Relaxed structures: Fm-3m Al(111) on Cc Cu2SiS3(010)

11 cells of Al(111) on 2 of Cu2SiS3(010), with [2-31] along [101]; the film is strained by +2.2% and −2.9% in the plane and +0.6% along its normal. The learned potential PET-MAD placed the film on the substrate, for up to three pairs of terminations. DFT then relaxed up to 6 Å on each side of the interface, with the rest of the substrate held and the rest of the film rigid, and the same atoms of each slab alone.

The interface (Al66Cu32S48Si16), relaxed in r2SCAN+rVV10:
162
Lattice="4.2906 5.9656 0 -8.2422 5.9656 0 0 0 48" pbc="T T F"
S 0.128 2.326 6.777
S -1.847 8.292 6.777
S -4.173 5.192 6.91
S 2.093 5.192 6.91
Si -4.512 3.282 7.624
Si 1.754 3.282 7.624
Cu -0.395 0.334 7.656
Cu -2.371 6.299 7.656
S -3.074 2.322 8.794
Cu -0.787 2.967 8.759
S -5.05 8.287 8.794
Cu -2.763 8.933 8.759
Cu -5.047 5.957 8.885
Cu 1.22 5.957 8.885
S -7.241 5.27 9.061
S -0.974 5.27 9.061
Cu -4.102 2.993 10.7
Cu -6.078 8.959 10.7
S 0.008 2.228 10.787
Si -8.145 6.096 10.751
Si -1.879 6.096 10.751
S -1.968 8.194 10.787
S -3.974 5.309 10.857
S 2.293 5.309 10.857
S -7.11 5.3 12.546
S -0.844 5.3 12.546
Si -5.024 6.106 12.644
Si 1.243 6.106 12.644
S -5.111 8.199 12.639
S 1.155 8.199 12.639
Cu -0.987 2.99 12.675
Cu -2.963 8.956 12.675
S -4.135 5.275 14.349
S 2.131 5.275 14.349
Cu -0.013 0.014 14.416
Cu -1.989 5.98 14.416
Cu -4.134 2.997 14.53
Cu 2.132 2.997 14.53
S -0.014 2.292 14.597
S -1.99 8.258 14.597
Si -0.903 3.124 16.303
S -0.99 5.216 16.308
Cu -5.108 5.973 16.271
Cu 1.159 5.973 16.271
Si -2.878 9.089 16.303
S -2.966 11.182 16.308
S -2.989 2.317 16.401
S -4.965 8.283 16.401
S 0.144 2.317 18.079
S -1.832 8.283 18.079
Cu 0.001 0.007 18.209
Si -4.036 3.124 18.177
Si 2.231 3.124 18.177
S -4.123 5.216 18.172
S 2.143 5.216 18.172
Cu -1.975 5.973 18.209
S -3.147 2.292 19.883
Cu -1.001 2.997 19.949
S -5.123 8.258 19.883
Cu -2.976 8.963 19.949
S -7.269 5.275 20.131
S -1.002 5.275 20.131
Cu -5.122 5.98 20.064
Cu 1.145 5.98 20.064
Si 0.085 0.141 21.836
S -0.002 2.234 21.841
Cu -4.12 2.99 21.805
Cu 2.146 2.99 21.805
Si -1.891 6.106 21.836
S -1.978 8.199 21.841
S -3.977 5.3 21.934
S 2.289 5.3 21.934
S -7.101 5.285 23.612
S -0.84 5.295 23.599
Cu -1.046 3.025 23.68
Si -5.019 6.117 23.736
Si 1.25 6.116 23.741
S -5.046 8.209 23.652
S 1.133 8.209 23.697
Cu -2.899 8.95 23.782
Cu 2.134 3.069 25.448
Cu -1.977 6.003 25.428
Cu 4.229 5.995 25.447
S 0.049 2.276 25.48
S -4.135 5.316 25.485
S 2.064 5.331 25.516
Cu -4.112 3.053 25.595
S -1.934 8.239 25.694
S -2.921 11.144 27.24
Si -0.757 2.845 27.345
S -1.029 5.071 27.286
S -5.108 8.398 27.346
S -2.893 2.38 27.366
Si -2.987 8.971 27.397
Cu -4.916 5.854 27.645
Cu 1.005 6.098 27.663
Al -2.624 5.749 29.325
Al -5.627 9.553 29.51
Al 0.247 2.025 29.583
Al -3.318 11.233 29.596
Al -2.399 3.027 29.74
Al -4.896 4.189 29.688
Al 0.049 4.703 29.694
Al 2.353 6.257 29.795
Al -5.281 6.887 29.823
Al -0.316 7.376 29.833
Al -2.777 8.433 29.776
Al -0.311 0.483 32.043
Al -0.672 3.175 31.979
Al -3.326 4.304 31.997
Al 1.644 4.824 32.039
Al -5.957 5.355 31.991
Al -1.005 5.875 31.997
Al -3.635 6.968 32.003
Al 1.301 7.541 32.036
Al -6.278 8.101 32.034
Al -3.972 9.702 31.983
Al -1.337 8.611 32.088
Al -1.348 1.72 34.312
Al 0.961 3.347 34.312
Al -1.676 4.432 34.312
Al 3.271 4.974 34.312
Al -4.314 5.516 34.312
Al 0.633 6.059 34.312
Al -6.952 6.601 34.312
Al -2.005 7.143 34.312
Al -4.643 8.228 34.312
Al 0.305 8.77 34.312
Al -2.333 9.855 34.312
Al 0.301 1.901 36.621
Al -2.337 2.986 36.621
Al -4.975 4.07 36.621
Al -0.027 4.612 36.621
Al -2.665 5.697 36.621
Al 2.282 6.24 36.621
Al -5.303 6.782 36.621
Al -0.356 7.324 36.621
Al -2.994 8.409 36.621
Al -5.632 9.493 36.621
Al -3.322 11.12 36.621
Al -0.396 0.447 38.923
Al -0.724 3.158 38.923
Al -3.362 4.243 38.923
Al 1.585 4.785 38.923
Al -6 5.327 38.923
Al -1.053 5.87 38.923
Al -3.691 6.955 38.923
Al 1.257 7.497 38.923
Al -6.329 8.039 38.923
Al -1.381 8.582 38.923
Al -4.019 9.666 38.923
Al -1.397 1.706 41.248
Al 0.913 3.334 41.248
Al -1.725 4.418 41.248
Al 3.222 4.961 41.248
Al -4.363 5.503 41.248
Al 0.584 6.045 41.248
Al -7.001 6.588 41.248
Al -2.054 7.13 41.248
Al -4.691 8.214 41.248
Al 0.256 8.757 41.248
Al -2.382 9.841 41.248

The strained slab of Fm-3m Al(111) alone (Al66), relaxed in r2SCAN+rVV10:
66
Lattice="4.2906 5.9656 0 -8.2422 5.9656 0 0 0 25.6" pbc="T T F"
Al 0.36 1.987 7.053
Al -2.278 3.071 7.053
Al -4.916 4.156 7.053
Al 0.031 4.698 7.053
Al -2.607 5.783 7.053
Al 2.341 6.325 7.053
Al -5.244 6.868 7.053
Al -0.297 7.41 7.053
Al -2.935 8.495 7.053
Al -5.573 9.579 7.053
Al -3.263 11.206 7.053
Al -0.35 0.518 9.37
Al -0.678 3.23 9.37
Al -3.316 4.315 9.37
Al 1.631 4.857 9.37
Al -5.954 5.399 9.37
Al -1.006 5.942 9.37
Al -3.644 7.026 9.37
Al 1.303 7.569 9.37
Al -6.282 8.111 9.37
Al -1.335 8.653 9.37
Al -3.973 9.738 9.37
Al -1.353 1.771 11.645
Al 0.956 3.398 11.645
Al -1.682 4.483 11.645
Al 3.266 5.025 11.645
Al -4.32 5.567 11.645
Al 0.628 6.11 11.645
Al -6.958 6.652 11.645
Al -2.01 7.195 11.645
Al -4.648 8.279 11.645
Al 0.299 8.822 11.645
Al -2.339 9.906 11.645
Al 0.296 1.952 13.955
Al -2.342 3.037 13.955
Al -4.98 4.121 13.955
Al -0.033 4.664 13.955
Al -2.671 5.748 13.955
Al 2.277 6.291 13.955
Al -5.309 6.833 13.955
Al -0.361 7.375 13.955
Al -2.999 8.46 13.955
Al -5.637 9.545 13.955
Al -3.327 11.172 13.955
Al -0.401 0.498 16.256
Al -0.73 3.209 16.256
Al -3.368 4.294 16.256
Al 1.58 4.836 16.256
Al -6.006 5.379 16.256
Al -1.058 5.921 16.256
Al -3.696 7.006 16.256
Al 1.251 7.548 16.256
Al -6.334 8.09 16.256
Al -1.387 8.633 16.256
Al -4.024 9.717 16.256
Al -1.402 1.758 18.581
Al 0.908 3.385 18.581
Al -1.73 4.469 18.581
Al 3.217 5.012 18.581
Al -4.368 5.554 18.581
Al 0.579 6.096 18.581
Al -7.006 6.639 18.581
Al -2.059 7.181 18.581
Al -4.697 8.266 18.581
Al 0.251 8.808 18.581
Al -2.387 9.893 18.581
